Relaxed structures: SrRh2B2N

One point defect at a time was put into SrRh2B2N: B vacancy; N vacancy; B-on-N antisite. The perfect cell has 30 atoms. Its lattice was held, and the atoms relaxed.

SrRh2B2N (I4/mmm), relaxed in PBEsol:
{"group": "I4/mmm", "cell": {"a": 3.816, "c": 10.156}, "sites": [["B", "4e", 0, 0, 0.3588], ["N", "2b", 0, 0, 0.5], ["Rh", "4d", 0, 0.5, 0.25], ["Sr", "2a", 0, 0, 0]]}

SrRh2B2N (I4/mmm), relaxed in r2SCAN+SOC:
{"group": "I4/mmm", "cell": {"a": 3.85, "c": 10.155}, "sites": [["B", "4e", 0, 0, 0.3589], ["N", "2b", 0, 0, 0.5], ["Rh", "4d", 0, 0.5, 0.25], ["Sr", "2a", 0, 0, 0]]}

A neutral B vacancy in SrRh2B2N (I4/mmm), 30-atom cell, relaxed in r2SCAN:
{"group": "I4", "cell": {"a": 8.612, "c": 10.148}, "sites": [["B", "2a", 0, 0, 0.9482], ["B", "8c", 0.0975, 0.7008, 0.4623], ["B", "8c", 0.0984, 0.6979, 0.7407], ["N", "2a", 0, 0, 0.0828], ["N", "8c", 0.1, 0.6955, 0.6013], ["Rh", "4b", 0, 0.5, 0.3514], ["Rh", "8c", 0.098, 0.1994, 0.3545], ["Rh", "8c", 0.103, 0.202, 0.8461], ["Sr", "2a", 0, 0, 0.6025], ["Sr", "8c", 0.0989, 0.7092, 0.1008]]}

A neutral B vacancy in SrRh2B2N (I4/mmm), 30-atom cell, relaxed in PBEsol:
{"group": "I4", "cell": {"a": 8.533, "c": 10.156}, "sites": [["B", "2a", 0, 0, 0.9505], ["B", "8c", 0.0982, 0.7008, 0.4618], ["B", "8c", 0.0988, 0.6978, 0.7409], ["N", "2a", 0, 0, 0.0863], ["N", "8c", 0.0998, 0.6961, 0.6011], ["Rh", "4b", 0, 0.5, 0.3514], ["Rh", "8c", 0.0978, 0.1986, 0.3532], ["Rh", "8c", 0.103, 0.2015, 0.8468], ["Sr", "2a", 0, 0, 0.602], ["Sr", "8c", 0.0991, 0.7082, 0.1005]]}

A neutral B vacancy in SrRh2B2N (I4/mmm), 30-atom cell, relaxed in r2SCAN+SOC:
{"group": "I4", "cell": {"a": 8.609, "c": 10.155}, "sites": [["B", "2a", 0, 0, 0.9484], ["B", "8c", 0.0977, 0.7008, 0.4624], ["B", "8c", 0.0983, 0.6979, 0.7406], ["N", "2a", 0, 0, 0.083], ["N", "8c", 0.1, 0.6955, 0.6012], ["Rh", "4b", 0, 0.5, 0.3515], ["Rh", "8c", 0.0979, 0.1995, 0.3544], ["Rh", "8c", 0.103, 0.202, 0.8461], ["Sr", "2a", 0, 0, 0.6023], ["Sr", "8c", 0.0989, 0.7092, 0.1008]]}

A neutral N vacancy in SrRh2B2N (I4/mmm), 30-atom cell, relaxed in r2SCAN:
{"group": "I4/m", "cell": {"a": 8.612, "c": 10.148}, "sites": [["B", "4e", 0, 0, 0.2959], ["B", "16i", 0.0985, 0.6968, 0.1405], ["N", "8h", 0.0977, 0.698, 0], ["Rh", "4d", 0, 0.5, 0.25], ["Rh", "16i", 0.1018, 0.2036, 0.2485], ["Sr", "2a", 0, 0, 0], ["Sr", "8h", 0.0998, 0.7012, 0.5]]}

A neutral N vacancy in SrRh2B2N (I4/mmm), 30-atom cell, relaxed in PBEsol:
{"group": "I4/m", "cell": {"a": 8.533, "c": 10.156}, "sites": [["B", "4e", 0, 0, 0.2987], ["B", "16i", 0.0985, 0.6974, 0.1406], ["N", "8h", 0.0979, 0.698, 0], ["Rh", "4d", 0, 0.5, 0.25], ["Rh", "16i", 0.1018, 0.204, 0.2486], ["Sr", "2a", 0, 0, 0], ["Sr", "8h", 0.0997, 0.7008, 0.5]]}

A neutral N vacancy in SrRh2B2N (I4/mmm), 30-atom cell, relaxed in r2SCAN+SOC:
{"group": "I4/m", "cell": {"a": 8.609, "c": 10.155}, "sites": [["B", "4e", 0, 0, 0.2959], ["B", "16i", 0.0985, 0.6968, 0.1404], ["N", "8h", 0.0977, 0.698, 0], ["Rh", "4d", 0, 0.5, 0.25], ["Rh", "16i", 0.1018, 0.2036, 0.2485], ["Sr", "2a", 0, 0, 0], ["Sr", "8h", 0.0997, 0.7012, 0.5]]}

A neutral B-on-N antisite in SrRh2B2N (I4/mmm), 30-atom cell, relaxed in r2SCAN:
{"group": "I4/m", "cell": {"a": 8.612, "c": 10.148}, "sites": [["B", "2b", 0, 0, 0.5], ["B", "4e", 0, 0, 0.3399], ["B", "16i", 0.1004, 0.7019, 0.1413], ["N", "8h", 0.1008, 0.7025, 0], ["Rh", "4d", 0, 0.5, 0.25], ["Rh", "16i", 0.1, 0.2015, 0.253], ["Sr", "2a", 0, 0, 0], ["Sr", "8h", 0.104, 0.6886, 0.5]]}

A neutral B-on-N antisite in SrRh2B2N (I4/mmm), 30-atom cell, relaxed in PBEsol:
{"group": "I4/m", "cell": {"a": 8.533, "c": 10.156}, "sites": [["B", "2b", 0, 0, 0.5], ["B", "4e", 0, 0, 0.3397], ["B", "16i", 0.1002, 0.702, 0.1413], ["N", "8h", 0.1008, 0.7023, 0], ["Rh", "4d", 0, 0.5, 0.25], ["Rh", "16i", 0.1, 0.2017, 0.2528], ["Sr", "2a", 0, 0, 0], ["Sr", "8h", 0.1037, 0.6891, 0.5]]}

A neutral B-on-N antisite in SrRh2B2N (I4/mmm), 30-atom cell, relaxed in r2SCAN+SOC:
{"group": "I4/m", "cell": {"a": 8.609, "c": 10.155}, "sites": [["B", "2b", 0, 0, 0.5], ["B", "4e", 0, 0, 0.3399], ["B", "16i", 0.1005, 0.7019, 0.1413], ["N", "8h", 0.1007, 0.7025, 0], ["Rh", "4d", 0, 0.5, 0.25], ["Rh", "16i", 0.1, 0.2015, 0.2531], ["Sr", "2a", 0, 0, 0], ["Sr", "8h", 0.104, 0.6886, 0.5]]}
